Relaxed structures from a DFT study of N on O's site next to interstitial H in ZnO (P63mc)

They can include metastable forms and reference structures, such as a clean host or a free molecule. Learned potentials proposed many of the starting structures, and made any amorphous part.

A periodic cell (HNO149Zn150), relaxed in DD-r2SCAN (23.1% exact exchange):
301
Lattice="16.1289 0 0 -8.0644 13.968 0 0 0 15.5288" pbc="T T T"
Zn 4.867 4.686 0.003
Zn 8.052 10.204 0.003
Zn -3.249 13.05 0.004
Zn 3.245 1.978 0.085
Zn -6.542 12.962 0.085
O 0.034 1.842 1.928
O 3.249 1.888 2.035
O 6.461 1.864 1.969
O 9.688 1.86 1.965
O 12.921 1.854 1.958
O -1.597 4.644 1.958
O 11.301 4.649 1.963
O 1.62 4.66 1.964
O 4.851 4.665 1.974
O 8.074 4.654 1.968
O -3.219 7.441 1.965
O 6.457 7.446 1.969
O 9.684 7.442 1.968
O 0 7.452 1.965
O 3.227 7.451 1.966
O -4.836 10.233 1.969
O -1.616 10.245 1.967
O 1.609 10.245 1.967
O 4.837 10.241 1.966
O 8.062 10.228 1.974
O -6.463 13.004 2.035
O -3.231 13.039 1.976
O -0.003 13.038 1.967
O 3.223 13.035 1.965
O 6.452 13.028 1.965
Zn 1.635 0.918 2.591
Zn 4.86 0.929 2.602
Zn 8.074 0.932 2.584
Zn 11.304 0.931 2.577
Zn 14.542 0.929 2.564
Zn 0.015 3.703 2.564
Zn 6.46 3.726 2.587
Zn 9.687 3.722 2.583
Zn 12.915 3.718 2.574
Zn 3.236 3.759 2.615
Zn -1.606 6.507 2.577
Zn 1.611 6.523 2.581
Zn 4.841 6.527 2.589
Zn 8.069 6.515 2.586
Zn 11.297 6.511 2.583
Zn -3.222 9.302 2.584
Zn -0.003 9.314 2.584
Zn 3.222 9.314 2.584
Zn 6.445 9.305 2.589
Zn 9.681 9.304 2.587
Zn -4.827 12.088 2.602
Zn -1.614 12.106 2.585
Zn 1.609 12.107 2.584
Zn 4.833 12.104 2.581
Zn 8.04 12.08 2.615
O 11.294 0.93 4.549
O 14.524 0.93 4.539
O 0.005 3.718 4.539
O 12.907 3.722 4.545
O -1.61 6.515 4.549
O 1.618 0.928 4.564
O 4.848 0.93 4.571
O 8.069 0.931 4.555
O 3.23 3.736 4.579
O 6.456 3.726 4.558
O 9.682 3.723 4.554
O 1.612 6.522 4.552
O 4.839 6.522 4.559
O 8.066 6.517 4.557
O 11.293 6.515 4.554
O -3.224 9.308 4.555
O -0.002 9.313 4.555
O 3.223 9.313 4.555
O 6.448 9.309 4.559
O 9.678 9.307 4.558
O -4.833 12.098 4.571
O -1.612 12.105 4.556
O 1.61 12.106 4.555
O 4.835 12.104 4.552
O 8.057 12.096 4.579
Zn 0.004 1.86 5.169
Zn 3.232 1.865 5.171
Zn 6.46 1.865 5.179
Zn 9.683 1.861 5.17
Zn 12.909 1.86 5.159
Zn -1.608 4.651 5.159
Zn 1.607 4.661 5.17
Zn 4.849 4.662 5.181
Zn 8.071 4.655 5.174
Zn 11.296 4.652 5.169
Zn -3.222 7.445 5.17
Zn 6.454 7.448 5.176
Zn 9.681 7.444 5.174
Zn -0.002 7.451 5.17
Zn 3.224 7.451 5.173
Zn -4.837 10.234 5.179
Zn -1.615 10.244 5.175
Zn 1.61 10.244 5.172
Zn 4.836 10.243 5.173
Zn 8.064 10.23 5.181
Zn -6.451 13.03 5.171
Zn -3.222 13.034 5.18
Zn -0.002 13.038 5.175
Zn 3.223 13.037 5.17
Zn 6.444 13.039 5.17
O -0.005 1.865 7.14
O 3.226 1.865 7.144
O 6.454 1.865 7.148
O 9.676 1.862 7.142
O 12.899 1.864 7.131
O -1.616 4.658 7.131
O 1.61 4.663 7.138
O 4.843 4.661 7.149
O 8.066 4.656 7.145
O 11.291 4.656 7.141
O 6.452 7.449 7.146
O 9.678 7.448 7.145
O -3.227 7.45 7.142
O -0.003 7.453 7.141
O 3.224 7.452 7.144
O -4.84 10.239 7.148
O -1.616 10.246 7.146
O 1.609 10.245 7.144
O 4.836 10.243 7.144
O 8.063 10.236 7.149
O -6.454 13.034 7.144
O -3.226 13.037 7.149
O -0.004 13.038 7.146
O 3.222 13.037 7.141
O 6.444 13.036 7.138
Zn 1.612 0.931 7.748
Zn 14.509 0.93 7.747
Zn -0.003 3.732 7.747
Zn 3.225 3.731 7.75
Zn 8.058 12.103 7.75
Zn 4.84 0.932 7.758
Zn 8.065 0.932 7.764
Zn 11.289 0.932 7.756
Zn 6.454 3.727 7.766
Zn 9.679 3.724 7.76
Zn 12.904 3.724 7.754
Zn -1.614 6.518 7.756
Zn 1.61 6.523 7.761
Zn 4.837 6.522 7.764
Zn 8.065 6.518 7.762
Zn 11.291 6.517 7.76
Zn -3.227 9.311 7.764
Zn -0.004 9.314 7.761
Zn 3.222 9.314 7.76
Zn 6.447 9.311 7.764
Zn 9.677 9.309 7.766
Zn -4.839 12.104 7.758
Zn -1.616 12.107 7.769
Zn 1.609 12.107 7.761
Zn 4.833 12.105 7.761
O 1.603 0.937 9.72
O 4.837 0.932 9.728
O 8.059 0.933 9.735
O 11.283 0.932 9.728
O 14.499 0.926 9.715
O -0.005 3.742 9.715
O 3.222 3.736 9.72
O 6.45 3.727 9.736
O 9.676 3.725 9.731
O 12.902 3.725 9.726
O -1.617 6.524 9.728
O 1.608 6.525 9.731
O 4.836 6.522 9.734
O 8.064 6.519 9.733
O 11.289 6.519 9.731
O -3.231 9.315 9.735
O -0.007 9.317 9.732
O 3.219 9.315 9.731
O 6.446 9.312 9.734
O 9.675 9.312 9.736
O -4.84 12.106 9.728
O -1.623 12.111 9.74
O 1.604 12.109 9.732
O 4.83 12.106 9.731
O 8.053 12.103 9.72
Zn -0.021 1.874 10.298
Zn 3.223 1.871 10.324
Zn 9.673 1.863 10.349
Zn 12.895 1.863 10.344
Zn -1.618 4.662 10.344
Zn 1.611 4.661 10.343
Zn 4.835 4.659 10.348
Zn 11.289 4.656 10.345
Zn 6.451 7.45 10.349
Zn -3.229 7.453 10.349
Zn -0.005 7.454 10.347
Zn 3.223 7.453 10.348
Zn 1.607 10.246 10.348
Zn 4.834 10.244 10.348
Zn 8.06 10.245 10.348
Zn -6.46 13.035 10.324
Zn 3.219 13.039 10.347
Zn 6.446 13.036 10.344
Zn 6.445 1.864 10.352
Zn 8.064 4.657 10.35
Zn 9.676 7.45 10.35
Zn -4.843 10.247 10.352
Zn -1.619 10.248 10.353
Zn -3.237 13.043 10.36
Zn -0.008 13.039 10.353
O -0.058 1.895 12.264
O 3.213 1.876 12.287
O 6.441 1.866 12.325
O 9.67 1.862 12.32
O 12.89 1.863 12.315
O -1.62 4.667 12.315
O 1.61 4.662 12.316
O 4.837 4.66 12.319
O 8.065 4.656 12.321
O 11.289 4.656 12.317
O 6.452 7.449 12.319
O 9.677 7.449 12.321
O -3.23 7.456 12.32
O -0.005 7.457 12.319
O 3.223 7.454 12.319
O -4.847 10.25 12.325
O 1.606 10.247 12.319
O 4.833 10.243 12.319
O 8.06 10.242 12.319
O -1.622 10.253 12.324
O -6.47 13.041 12.287
O -0.014 13.04 12.324
O 3.216 13.037 12.319
O 6.445 13.036 12.316
O -3.25 13.051 12.334
Zn 1.539 0.974 12.844
Zn 8.055 0.935 12.938
Zn 11.281 0.931 12.937
Zn 14.5 0.929 12.926
Zn 4.817 0.954 12.943
Zn -0.007 3.739 12.926
Zn 3.223 3.725 12.936
Zn 6.449 3.73 12.938
Zn 9.677 3.725 12.935
Zn 12.902 3.725 12.931
Zn -1.617 6.526 12.937
Zn 1.609 6.525 12.932
Zn 4.836 6.522 12.934
Zn 8.063 6.519 12.937
Zn 11.29 6.518 12.935
Zn -3.234 9.318 12.938
Zn -0.009 9.32 12.936
Zn 3.219 9.316 12.936
Zn 6.447 9.312 12.934
Zn 9.671 9.311 12.938
Zn -4.869 12.113 12.943
Zn -1.634 12.117 12.941
Zn 1.601 12.109 12.936
Zn 4.831 12.105 12.932
Zn 8.063 12.108 12.936
H 2.59 0.367 14.525
N 1.755 0.849 14.858
O 8.07 0.935 14.909
O 11.306 0.932 14.908
O 14.557 0.924 14.899
O 4.826 0.955 14.923
O 0.027 3.692 14.899
O 6.461 3.73 14.91
O 9.688 3.722 14.907
O 12.919 3.715 14.902
O 3.249 3.786 14.907
O -1.606 6.503 14.908
O 1.607 6.531 14.904
O 4.841 6.537 14.904
O 8.069 6.515 14.909
O 11.298 6.51 14.907
O -3.227 9.305 14.91
O -0.01 9.32 14.907
O 3.216 9.317 14.907
O 6.437 9.301 14.904
O 9.677 9.301 14.91
O -4.866 12.104 14.922
O -1.633 12.117 14.914
O 1.601 12.11 14.907
O 4.825 12.104 14.904
O 8.023 12.054 14.907
Zn 0.093 1.808 15.477
Zn 6.455 1.865 15.524
Zn 9.688 1.86 15.523
Zn 12.934 1.852 15.515
Zn -1.589 4.634 15.515
Zn 11.306 4.647 15.521
Zn 1.613 4.673 15.52
Zn 8.078 4.653 15.526
Zn -3.218 7.441 15.523
Zn 6.457 7.446 15.526
Zn 9.686 7.439 15.526
Zn -0.006 7.458 15.522
Zn 3.223 7.455 15.523
Zn -4.839 10.239 15.525
Zn 1.604 10.248 15.524
Zn 4.832 10.242 15.523
Zn -1.622 10.252 15.524
Zn -0.012 13.04 15.524
Zn 3.215 13.037 15.522
Zn 6.437 13.028 15.521

A periodic cell (HNO149Zn150), relaxed in r2SCAN:
301
Lattice="16.1778 0 0 -8.0889 14.0103 0 0 0 15.6339" pbc="T T T"
Zn 6.473 1.87 -0.002
Zn 4.884 4.701 0.006
Zn 8.104 4.666 0
Zn 6.478 7.468 0.001
Zn 9.717 7.461 0
Zn 8.077 10.232 0.006
Zn -4.854 10.271 -0.002
Zn -1.628 10.284 -0.001
Zn 1.609 10.279 -0.001
Zn -3.26 13.09 0.006
Zn -0.014 13.08 -0.001
Zn 3.247 1.989 0.09
Zn -6.57 13.005 0.09
O 0.037 1.846 1.936
O 3.258 1.894 2.047
O 6.482 1.87 1.979
O 9.718 1.866 1.975
O 12.962 1.859 1.968
O -1.6 4.657 1.968
O 1.625 4.674 1.974
O 4.866 4.679 1.984
O 8.099 4.668 1.978
O 11.336 4.663 1.973
O -3.228 7.463 1.975
O 0 7.475 1.975
O 3.237 7.474 1.976
O 6.477 7.468 1.979
O 9.714 7.464 1.978
O -4.85 10.264 1.979
O -1.621 10.276 1.977
O 1.614 10.276 1.977
O 4.852 10.272 1.976
O 8.087 10.258 1.984
O -6.482 13.044 2.047
O -3.24 13.079 1.985
O -0.003 13.078 1.977
O 3.233 13.075 1.975
O 6.471 13.067 1.974
Zn 1.641 0.921 2.616
Zn 4.875 0.932 2.622
Zn 8.1 0.935 2.604
Zn 11.339 0.934 2.597
Zn 14.589 0.932 2.584
Zn 0.016 3.712 2.584
Zn 6.481 3.737 2.608
Zn 9.717 3.733 2.603
Zn 12.955 3.728 2.594
Zn 3.246 3.771 2.637
Zn -1.61 6.525 2.597
Zn 1.616 6.543 2.602
Zn 4.856 6.547 2.61
Zn 8.094 6.535 2.607
Zn 11.332 6.53 2.603
Zn -3.231 9.33 2.604
Zn -0.004 9.342 2.605
Zn 3.231 9.342 2.604
Zn 6.464 9.333 2.61
Zn 9.711 9.331 2.608
Zn -4.841 12.124 2.622
Zn -1.619 12.143 2.605
Zn 1.614 12.144 2.605
Zn 4.848 12.141 2.602
Zn 8.064 12.115 2.637
O 1.624 0.93 4.594
O 4.863 0.932 4.598
O 8.094 0.934 4.583
O 11.329 0.933 4.576
O 14.569 0.933 4.566
O 0.005 3.729 4.566
O 3.24 3.747 4.607
O 6.476 3.737 4.586
O 9.712 3.735 4.582
O 12.947 3.733 4.572
O -1.615 6.534 4.576
O 1.617 6.542 4.58
O 4.854 6.542 4.586
O 8.091 6.537 4.585
O 11.328 6.534 4.582
O -3.233 9.336 4.583
O -0.002 9.342 4.583
O 3.233 9.342 4.582
O 6.468 9.338 4.586
O 9.708 9.335 4.586
O -4.847 12.134 4.598
O -1.617 12.141 4.584
O 1.615 12.143 4.583
O 4.849 12.141 4.58
O 8.081 12.132 4.607
Zn 0.004 1.865 5.207
Zn 3.242 1.871 5.21
Zn 6.48 1.871 5.217
Zn 9.713 1.866 5.208
Zn 12.949 1.865 5.197
Zn -1.612 4.665 5.197
Zn 1.611 4.675 5.207
Zn 4.865 4.677 5.219
Zn 8.096 4.669 5.212
Zn 11.331 4.666 5.207
Zn -3.231 7.467 5.208
Zn -0.002 7.474 5.208
Zn 3.234 7.474 5.211
Zn 6.474 7.47 5.215
Zn 9.711 7.467 5.212
Zn -4.851 10.265 5.217
Zn -1.62 10.275 5.213
Zn 1.615 10.275 5.21
Zn 4.851 10.274 5.211
Zn 8.089 10.261 5.219
Zn -6.47 13.069 5.21
Zn -3.232 13.074 5.219
Zn -0.002 13.077 5.213
Zn 3.233 13.077 5.208
Zn 6.463 13.079 5.207
O -0.005 1.871 7.185
O 3.236 1.871 7.189
O 6.473 1.871 7.193
O 9.705 1.868 7.187
O 12.938 1.869 7.175
O -1.621 4.673 7.175
O 1.615 4.677 7.183
O 4.858 4.675 7.195
O 8.091 4.67 7.19
O 11.325 4.67 7.186
O -3.236 7.473 7.187
O -0.003 7.475 7.186
O 3.234 7.474 7.189
O 6.471 7.472 7.192
O 9.707 7.47 7.19
O -4.855 10.27 7.193
O -1.621 10.277 7.191
O 1.614 10.276 7.189
O 4.85 10.274 7.189
O 8.087 10.267 7.195
O -6.474 13.074 7.189
O -3.236 13.076 7.194
O -0.005 13.078 7.191
O 3.231 13.077 7.186
O 6.463 13.075 7.183
Zn 1.617 0.934 7.803
Zn 4.854 0.935 7.814
Zn 8.089 0.935 7.82
Zn 11.324 0.935 7.812
Zn 14.552 0.932 7.802
Zn -0.003 3.743 7.802
Zn 3.234 3.742 7.806
Zn 6.473 3.738 7.822
Zn 9.708 3.735 7.815
Zn 12.943 3.735 7.809
Zn -1.619 6.538 7.812
Zn 1.615 6.543 7.816
Zn 4.852 6.542 7.82
Zn 8.089 6.538 7.818
Zn 11.325 6.537 7.815
Zn -3.236 9.339 7.82
Zn -0.004 9.343 7.817
Zn 3.231 9.342 7.816
Zn 6.467 9.339 7.82
Zn 9.706 9.337 7.822
Zn -4.854 12.14 7.814
Zn -1.621 12.144 7.825
Zn 1.613 12.144 7.817
Zn 4.848 12.142 7.816
Zn 8.082 12.14 7.806
O 1.607 0.94 9.782
O 4.851 0.935 9.791
O 8.083 0.936 9.798
O 11.317 0.935 9.79
O 14.542 0.929 9.777
O 3.232 3.748 9.783
O 6.469 3.738 9.799
O 9.705 3.737 9.794
O 12.941 3.736 9.788
O -0.005 3.754 9.777
O -1.622 6.544 9.79
O 1.613 6.546 9.794
O 4.85 6.542 9.797
O 8.088 6.538 9.796
O 11.323 6.539 9.794
O -3.241 9.344 9.798
O -0.008 9.346 9.795
O 3.229 9.344 9.794
O 6.466 9.34 9.797
O 9.704 9.341 9.799
O -4.855 12.143 9.791
O -1.629 12.148 9.803
O 1.609 12.146 9.795
O 4.844 12.142 9.794
O 8.077 12.139 9.783
Zn -0.021 1.88 10.369
Zn 3.232 1.876 10.398
Zn 6.464 1.869 10.426
Zn 9.702 1.869 10.422
Zn 12.934 1.869 10.417
Zn -1.623 4.677 10.417
Zn 1.615 4.676 10.417
Zn 4.85 4.673 10.421
Zn 8.088 4.671 10.423
Zn 11.323 4.67 10.418
Zn -3.239 7.476 10.422
Zn -0.006 7.477 10.42
Zn 3.232 7.476 10.421
Zn 6.47 7.472 10.422
Zn 9.706 7.472 10.423
Zn -4.858 10.279 10.426
Zn -1.625 10.28 10.426
Zn 1.612 10.277 10.421
Zn 4.848 10.275 10.421
Zn 8.085 10.276 10.421
Zn -6.48 13.075 10.398
Zn -3.248 13.083 10.435
Zn -0.008 13.079 10.426
Zn 3.228 13.078 10.42
Zn 6.465 13.075 10.417
O -0.062 1.904 12.342
O 3.22 1.882 12.368
O 6.459 1.871 12.406
O 9.698 1.868 12.401
O 12.928 1.869 12.396
O -1.626 4.682 12.396
O 1.615 4.677 12.396
O 4.852 4.674 12.399
O 8.089 4.67 12.401
O 11.323 4.67 12.397
O -3.24 7.479 12.401
O -0.006 7.48 12.399
O 3.232 7.477 12.399
O 6.471 7.472 12.4
O 9.706 7.472 12.401
O -4.862 10.283 12.406
O -1.628 10.285 12.405
O 1.61 10.278 12.4
O 4.847 10.274 12.399
O 8.084 10.273 12.399
O -6.491 13.083 12.368
O -3.261 13.091 12.416
O -0.015 13.079 12.405
O 3.225 13.077 12.399
O 6.464 13.075 12.396
Zn 1.537 0.98 12.939
Zn 8.078 0.938 13.029
Zn 11.314 0.933 13.028
Zn 14.542 0.931 13.017
Zn 4.829 0.958 13.036
Zn 3.233 3.735 13.025
Zn 6.468 3.741 13.029
Zn 9.707 3.736 13.026
Zn 12.941 3.737 13.022
Zn -0.007 3.752 13.017
Zn -1.622 6.547 13.028
Zn 1.614 6.545 13.023
Zn 4.85 6.542 13.024
Zn 8.088 6.538 13.028
Zn 11.324 6.538 13.026
Zn -3.244 9.347 13.029
Zn -0.01 9.349 13.026
Zn 3.228 9.344 13.027
Zn 6.466 9.341 13.024
Zn 9.7 9.34 13.029
Zn 1.605 12.146 13.026
Zn 4.845 12.142 13.023
Zn 8.088 12.145 13.025
Zn -4.887 12.151 13.036
Zn -1.64 12.155 13.032
H 2.606 0.363 14.623
N 1.764 0.849 14.953
O 8.094 0.938 15.008
O 11.343 0.935 15.006
O 14.606 0.926 14.997
O 4.837 0.961 15.023
O 0.03 3.699 14.997
O 6.482 3.741 15.008
O 9.719 3.733 15.004
O 12.96 3.726 15
O 3.26 3.801 15.004
O -1.61 6.521 15.006
O 8.094 6.535 15.007
O 11.333 6.528 15.004
O 1.611 6.551 15.002
O 4.855 6.557 15.002
O -3.237 9.333 15.008
O -0.011 9.349 15.005
O 3.225 9.346 15.005
O 6.455 9.329 15.002
O 9.708 9.328 15.008
O -4.885 12.142 15.023
O 1.605 12.147 15.005
O 4.838 12.141 15.002
O 8.045 12.089 15.004
O -1.64 12.155 15.012
Zn 0.101 1.81 15.584
Zn 9.719 1.865 15.631
Zn 12.977 1.857 15.623
Zn -1.591 4.646 15.623
Zn 1.617 4.688 15.628
Zn 11.342 4.66 15.629
Zn -3.227 7.463 15.631
Zn -0.006 7.482 15.631
Zn 3.233 7.478 15.631
Zn 4.847 10.273 15.631
Zn 3.224 13.077 15.631
Zn 6.455 13.067 15.628

A periodic cell (HNO149Zn150, charge +1, net moment 1 μB), relaxed in HSEsol:
301
Lattice="16.0773 0 0 -8.0386 13.9233 0 0 0 15.5023" pbc="T T T"
Zn 3.209 1.912 0.021
Zn 6.42 1.863 0.002
Zn 12.819 1.855 0.006
Zn -1.629 4.679 0.006
Zn 1.614 4.658 0.015
Zn 4.835 4.66 0.005
Zn -0.002 7.442 -0.001
Zn -4.834 10.216 0.002
Zn 8.028 10.19 0.005
Zn -6.482 12.972 0.021
Zn -3.238 13.008 0.009
Zn 3.2 12.989 -0.001
Zn 6.419 12.981 0.016
Zn -0.227 1.988 0.183
O 3.212 1.866 1.984
O 6.425 1.857 1.964
O 9.647 1.857 1.96
O 12.872 1.851 1.968
O -1.598 4.634 1.968
O 1.605 4.639 1.977
O 4.82 4.643 1.969
O 8.041 4.641 1.959
O 11.259 4.638 1.962
O -3.216 7.425 1.96
O -0.003 7.427 1.962
O 3.213 7.428 1.959
O 6.432 7.425 1.961
O 9.648 7.424 1.959
O -4.827 10.214 1.965
O -1.613 10.214 1.958
O 1.603 10.213 1.96
O 4.82 10.211 1.959
O 8.035 10.212 1.969
O -6.441 12.993 1.984
O -3.228 13.002 1.971
O -0.006 12.997 1.958
O 3.213 12.997 1.962
O 6.431 12.998 1.978
O -0.006 1.86 2.052
Zn 1.629 0.915 2.626
Zn 4.823 0.934 2.597
Zn 8.037 0.929 2.578
Zn 11.248 0.927 2.584
Zn 14.441 0.904 2.648
Zn 0.006 3.75 2.648
Zn 3.22 3.722 2.608
Zn 6.434 3.717 2.579
Zn 9.647 3.714 2.581
Zn 12.861 3.713 2.589
Zn -1.61 6.503 2.585
Zn 1.607 6.509 2.583
Zn 4.822 6.504 2.581
Zn 8.039 6.497 2.58
Zn 11.253 6.496 2.581
Zn -3.217 9.282 2.578
Zn -0.005 9.287 2.579
Zn 3.21 9.285 2.578
Zn 6.425 9.279 2.581
Zn 9.644 9.277 2.58
Zn -4.828 12.063 2.597
Zn -1.613 12.069 2.576
Zn 1.601 12.068 2.579
Zn 4.813 12.061 2.583
Zn 8.033 12.058 2.608
O 8.04 0.928 4.542
O 11.256 0.929 4.547
O 6.434 3.715 4.542
O 9.649 3.712 4.544
O 12.863 3.712 4.55
O -1.607 6.495 4.547
O 1.606 6.501 4.546
O 4.82 6.501 4.544
O 8.039 6.497 4.543
O 11.256 6.495 4.544
O -3.215 9.281 4.542
O -0.002 9.283 4.543
O 3.212 9.284 4.542
O 6.426 9.282 4.544
O 9.646 9.278 4.543
O -1.608 12.067 4.54
O 1.606 12.068 4.543
O 4.819 12.067 4.546
O 1.609 0.927 4.586
O 4.817 0.934 4.563
O 14.471 0.93 4.595
O -0.001 3.71 4.595
O 3.215 3.71 4.571
O -4.832 12.068 4.563
O 8.04 12.068 4.572
Zn 0.005 1.853 5.214
Zn 3.217 1.858 5.201
Zn 6.438 1.861 5.158
Zn 9.645 1.857 5.164
Zn 12.849 1.863 5.182
Zn -1.62 4.648 5.182
Zn 4.833 4.648 5.161
Zn 8.042 4.642 5.163
Zn 11.252 4.642 5.167
Zn 1.613 4.656 5.178
Zn -3.217 7.426 5.164
Zn -0.002 7.43 5.166
Zn 3.215 7.431 5.163
Zn 6.432 7.425 5.16
Zn 9.647 7.421 5.163
Zn -4.824 10.201 5.159
Zn -1.609 10.211 5.161
Zn 1.605 10.212 5.162
Zn 4.818 10.208 5.163
Zn 8.038 10.198 5.161
Zn -6.432 12.992 5.201
Zn -3.211 12.992 5.156
Zn -0.001 12.995 5.161
Zn 3.211 12.995 5.166
Zn 6.421 12.982 5.178
O 6.441 1.862 7.123
O 9.649 1.858 7.128
O 12.857 1.86 7.144
O -1.614 4.643 7.144
O 4.834 4.647 7.125
O 8.043 4.641 7.128
O 11.256 4.64 7.132
O 1.606 4.652 7.139
O -3.215 7.422 7.128
O -0.003 7.427 7.13
O 3.215 7.428 7.128
O 6.433 7.424 7.125
O 9.648 7.421 7.128
O -4.823 10.198 7.123
O -1.609 10.209 7.126
O 1.606 10.211 7.127
O 4.821 10.209 7.128
O 8.039 10.198 7.125
O -3.206 12.99 7.12
O 0 12.996 7.126
O 3.213 12.996 7.13
O 6.42 12.99 7.139
O 0.011 1.85 7.19
O 3.211 1.853 7.18
O -6.431 13 7.18
Zn 4.85 0.918 7.724
Zn 8.045 0.927 7.745
Zn 14.452 0.919 7.745
Zn -0.001 3.732 7.745
Zn 3.223 3.739 7.728
Zn 6.438 3.716 7.747
Zn 9.647 3.713 7.748
Zn 4.825 6.505 7.744
Zn 8.039 6.497 7.745
Zn 11.254 6.496 7.748
Zn -3.212 9.277 7.745
Zn 0 9.285 7.746
Zn 3.212 9.284 7.746
Zn 6.426 9.277 7.744
Zn 9.647 9.274 7.747
Zn -4.801 12.049 7.723
Zn 8.02 12.047 7.728
Zn -1.599 12.062 7.747
Zn 1.605 12.066 7.746
Zn 1.613 0.925 7.808
Zn 11.248 0.925 7.753
Zn 12.856 3.716 7.762
Zn -1.609 6.504 7.753
Zn 1.607 6.512 7.753
Zn 4.81 12.059 7.753
O 4.863 0.912 9.692
O 8.049 0.925 9.711
O 11.252 0.925 9.719
O 14.449 0.916 9.717
O 0 3.736 9.717
O 6.432 3.712 9.713
O 9.649 3.712 9.714
O 12.865 3.711 9.729
O 3.223 3.754 9.696
O -1.606 6.501 9.719
O 1.607 6.507 9.718
O 4.823 6.508 9.709
O 8.039 6.497 9.711
O 11.256 6.495 9.714
O -3.208 9.275 9.711
O 0 9.284 9.711
O 3.212 9.284 9.711
O 6.422 9.277 9.709
O 9.648 9.281 9.713
O -4.789 12.04 9.692
O 8.006 12.04 9.696
O -1.602 12.063 9.713
O 1.606 12.066 9.711
O 4.814 12.062 9.718
O 1.62 0.921 9.847
Zn 3.319 1.915 10.233
Zn -6.43 12.876 10.233
Zn -0.07 1.897 10.272
Zn 6.457 1.86 10.334
Zn 9.648 1.859 10.333
Zn 12.844 1.857 10.342
Zn 8.043 4.643 10.33
Zn 11.251 4.642 10.335
Zn -1.617 4.656 10.342
Zn 1.611 4.66 10.335
Zn 4.842 4.664 10.332
Zn -3.217 7.423 10.333
Zn 0 7.434 10.334
Zn 3.217 7.433 10.332
Zn 6.433 7.424 10.33
Zn 9.647 7.421 10.33
Zn -4.813 10.186 10.334
Zn -1.605 10.208 10.331
Zn 1.606 10.211 10.33
Zn 4.818 10.205 10.332
Zn 8.028 10.182 10.332
Zn -3.202 12.987 10.333
Zn 0.003 12.994 10.331
Zn 3.208 12.991 10.334
Zn 6.416 12.982 10.336
Zn 1.673 0.891 12.194
O 3.272 1.89 12.237
O -6.432 12.93 12.237
O 0.013 1.849 12.29
O 6.435 1.859 12.299
O 9.649 1.857 12.299
O 12.872 1.853 12.311
O -1.599 4.634 12.311
O 1.608 4.638 12.303
O 4.83 4.648 12.295
O 8.042 4.641 12.295
O 11.259 4.638 12.302
O -3.215 7.423 12.299
O -0.001 7.428 12.3
O 3.214 7.426 12.298
O 6.433 7.425 12.295
O 9.648 7.423 12.295
O -4.824 10.205 12.299
O -1.613 10.215 12.298
O 1.604 10.212 12.295
O 4.822 10.211 12.298
O 8.036 10.201 12.295
O -3.229 13.003 12.3
O -0.007 12.997 12.298
O 3.213 12.994 12.3
O 6.434 12.997 12.303
Zn 4.841 0.929 12.926
Zn 8.043 0.928 12.917
Zn 11.251 0.925 12.913
Zn 14.471 0.92 12.919
Zn 0.008 3.716 12.918
Zn 3.225 3.734 12.919
Zn 6.436 3.718 12.917
Zn 9.647 3.714 12.915
Zn 12.861 3.713 12.922
Zn -1.607 6.501 12.913
Zn 1.607 6.504 12.917
Zn 4.825 6.505 12.917
Zn 8.039 6.497 12.914
Zn 11.253 6.496 12.915
Zn -3.214 9.278 12.917
Zn -0.003 9.287 12.913
Zn 3.211 9.285 12.913
Zn 6.425 9.277 12.917
Zn 9.644 9.275 12.917
Zn 8.025 12.048 12.919
Zn -4.815 12.05 12.926
Zn -1.612 12.069 12.915
Zn 1.602 12.067 12.913
Zn 4.817 12.064 12.917
H 1.08 1.23 14.127
O 4.786 0.949 14.89
O 8.021 0.931 14.881
O 11.241 0.924 14.88
O 14.469 0.934 14.896
O -0.005 3.711 14.896
O 3.221 3.747 14.88
O 6.428 3.715 14.882
O 9.648 3.711 14.88
O 12.869 3.708 14.891
O -1.611 6.511 14.88
O 1.599 6.501 14.883
O 4.82 6.507 14.88
O 8.038 6.497 14.879
O 11.256 6.496 14.88
O -3.227 9.295 14.881
O -0.011 9.293 14.878
O 3.206 9.287 14.878
O 6.421 9.279 14.88
O 9.643 9.283 14.882
O 8.012 12.045 14.88
O -4.86 12.087 14.89
O -1.636 12.083 14.881
O 1.593 12.071 14.878
O 4.816 12.073 14.883
N 1.575 0.946 14.981
Zn 9.63 1.857 15.499
Zn 8.041 4.642 15.498
Zn 11.25 4.643 15.501
Zn -3.224 7.439 15.499
Zn 3.212 7.433 15.497
Zn 6.432 7.425 15.5
Zn 9.646 7.423 15.498
Zn -1.616 10.222 15.498
Zn 1.6 10.215 15.498
Zn 4.815 10.21 15.497
Zn -0.015 12.996 15.498
